Relaxed surfaces of CuBe2GaTe4 (I-42m)

Miller indices refer to the conventional cell with roughly a = 5.9 Å, c = 11.7 Å. A slab's termination, or an adsorbate's site, needn't be the most stable one. Unless it was free, the lattice is the bulk crystal's, which may come from another functional.

A (110) slab (6 Be, 3 Cu, 3 Ga and 12 Te atoms), relaxed in r2SCAN+rVV10 with the first 8 atoms held:
24
Lattice="7.1229 0 0 -2.3709 6.7168 0 0 0 24.592" pbc="T T F"
Te 3.64 2.464 11.244
Be 3.561 0 11.291
Be -1.185 3.358 11.291
Te -1.106 5.822 11.338
Cu 0 0 13.348
Te -0.104 2.535 13.348
Ga 2.376 3.358 13.348
Te 2.327 5.971 13.348
Te 3.618 2.48 6.859
Te -1.175 5.87 7.056
Be 3.277 0.306 7.703
Be 5.554 3.524 7.703
Cu 2.517 3.259 9.059
Ga 7.101 0.016 9.215
Te 0.007 2.629 9.271
Te 2.275 5.835 9.271
Te 3.662 2.448 15.438
Be -1.162 3.335 15.436
Te -1.073 5.799 15.354
Be 1.221 6.702 15.436
Ga 6.772 0.248 16.926
Cu 2.043 3.594 16.916
Te -0.169 2.687 17.574
Te 2.162 5.982 17.574

A (102) slab (10 Be, 5 Cu, 5 Ga and 20 Te atoms), relaxed in r2SCAN+rVV10:
40
Lattice="5.8179 0 0 0 16.4512 0 0 0 22.6675" pbc="T T F"
Te 4.475 1.904 6.853
Te 4.44 10.111 6.963
Te 4.249 14.507 7.109
Te 4.232 6.186 7.247
Cu 5.415 12.344 7.609
Be 5.51 16.38 7.746
Be 5.498 8.168 7.812
Ga 5.445 3.993 7.862
Cu 3.227 2.08 9.126
Ga 3.039 10.334 9.136
Te 1.64 -0.001 9.164
Te 1.511 12.451 9.204
Be 3.036 14.397 9.181
Be 2.93 6.157 9.347
Te 1.526 8.146 9.286
Te 1.611 4.09 9.484
Be 0.108 12.361 11.206
Te 4.453 6.086 11.298
Cu 0.017 8.221 11.334
Te 4.445 14.325 11.268
Ga 0.176 16.447 11.334
Te 4.445 2.117 11.399
Te 4.453 10.356 11.37
Be 0.108 4.082 11.462
Te 1.611 12.352 13.183
Be 2.93 10.285 13.321
Te 1.526 8.297 13.382
Be 3.036 2.046 13.487
Te 1.511 3.991 13.463
Ga 3.039 6.108 13.531
Cu 3.227 14.363 13.541
Te 1.64 16.443 13.503
Ga 5.445 12.449 14.805
Be 5.51 0.062 14.922
Be 5.498 8.274 14.855
Cu 5.415 4.098 15.058
Te 4.232 10.256 15.42
Te 4.249 1.936 15.558
Te 4.44 6.331 15.705
Te 4.475 14.538 15.814

A (101) slab (12 Be, 6 Cu, 6 Ga and 24 Te atoms), relaxed in r2SCAN+rVV10 with the first 22 atoms held:
48
Lattice="7.1229 0 0 -2.3709 10.6213 0 0 0 29.8695" pbc="T T F"
Te 0.049 1.535 11.755
Te 2.425 6.845 11.755
Cu 4.747 1.063 12.333
Cu 0 6.374 12.333
Te 3.482 3.186 12.911
Te -1.264 8.496 12.911
Be 1.185 2.656 13.634
Be 3.561 7.967 13.634
Te 0.104 4.77 14.297
Te 2.48 10.081 14.297
Ga 4.747 4.25 14.935
Ga 0 9.561 14.935
Te 1.106 1.135 15.572
Te 3.482 6.446 15.572
Be 5.932 0.533 16.236
Be 1.185 5.843 16.236
Te 4.796 2.598 16.958
Te 0.049 7.909 16.958
Cu 2.371 2.126 17.536
Cu 4.747 7.437 17.536
Te 1.106 4.249 18.114
Te 3.482 9.559 18.114
Te 5.762 2.38 7.575
Te 1.143 7.354 7.586
Cu 6.803 0.248 7.868
Be -0.741 7.029 8.884
Be 3.864 1.877 8.964
Te 2.499 3.822 8.991
Te 4.887 8.909 9.168
Ga 2.315 8.352 9.613
Ga 0.074 3.137 9.667
Te 5.856 5.293 10.411
Te 1.126 10.618 10.368
Be 3.508 4.777 11.021
Be -1.185 10.112 11.072
Be 1.205 9.032 18.781
Be 5.963 3.692 18.866
Te 2.44 0.463 19.467
Te 4.759 5.799 19.498
Ga 7.042 0.072 20.189
Ga 2.302 5.123 20.265
Te 1.026 7.437 20.688
Be 3.537 2.016 20.909
Te 5.903 2.31 20.894
Be -1.353 7.328 20.991
Cu 2.751 8.457 22.003
Te 2.381 3.555 22.242
Te 5.022 9.134 22.334

A (111) slab (12 Be, 6 Cu, 6 Ga and 24 Te atoms), relaxed in r2SCAN+rVV10 with the first 20 atoms held:
48
Lattice="8.2278 0 0 -4.1139 12.3358 0 0 0 25.4421" pbc="T T F"
Be 2.057 2.055 10.555
Be 6.171 2.055 10.555
Te -2.01 9.504 11.008
Te 2.01 9.504 11.008
Cu 0 10.964 11.525
Ga 4.114 10.964 11.525
Te 4.114 6.272 11.997
Te 0 6.24 12.086
Be -2.057 7.537 12.495
Be 2.057 7.537 12.495
Te 2.01 2.65 12.948
Te 6.218 2.65 12.948
Cu 0 4.11 13.464
Ga 4.114 4.11 13.464
Te 0 11.754 13.936
Te 4.114 11.722 14.025
Be 2.057 0.683 14.434
Be 6.171 0.683 14.434
Te -2.104 8.132 14.887
Te 2.104 8.132 14.887
Te -2.115 10.633 7.024
Te 2.115 10.633 7.024
Te 0 7.497 8.037
Ga 0 11.627 8.024
Cu 4.114 11.704 8.047
Te 4.114 7.482 8.195
Be -2.064 8.739 8.623
Be 2.064 8.739 8.623
Te 2.086 3.902 9.006
Te 6.142 3.902 9.006
Ga 0 5.392 9.567
Cu 4.114 5.363 9.575
Te 0 0.801 10.064
Te 4.114 0.767 10.139
Ga 0 9.586 15.438
Cu 4.114 9.645 15.591
Be -1.956 5.971 15.807
Be 1.956 5.971 15.807
Te 0 4.707 16.072
Te 4.114 4.84 16.068
Te 1.966 1.201 16.818
Te 6.261 1.201 16.818
Cu 4.114 2.422 16.784
Be -2.13 11.32 17.659
Be 2.13 11.32 17.659
Te 0 10.122 17.985
Te 4.114 10.106 18.13
Ga 0 2.72 18.316
